Relaxed structures from a DFT study of the gas-phase oxidative addition RhCl(CO) + HCl → RhHCl2(CO)

They can include metastable forms and fragments. Learned potentials proposed many of the starting structures.

A free molecule (1 C, 2 Cl, 1 H, 1 O and 1 Rh atoms, singlet), relaxed in ωB97X-D3(BJ):
6
pbc="F F F"
Rh 0.378 0.465 0.465
C -0.578 -0.91 -0.184
O -1.18 -1.768 -0.615
Cl -1.377 1.75 1.059
Cl 2.409 -0.482 0.221
H 0.349 0.945 -0.946

The reactants' complex (1 C, 2 Cl, 1 H, 1 O and 1 Rh atoms, triplet), relaxed in ωB97X-D3(BJ):
6
pbc="F F F"
Rh -0.443 0.329 0.51
C -1.659 -1.142 0.245
O -2.368 -2.015 0.083
Cl 0.931 2.169 0.936
Cl 1.641 -0.231 -1.204
H 1.898 0.891 -0.57
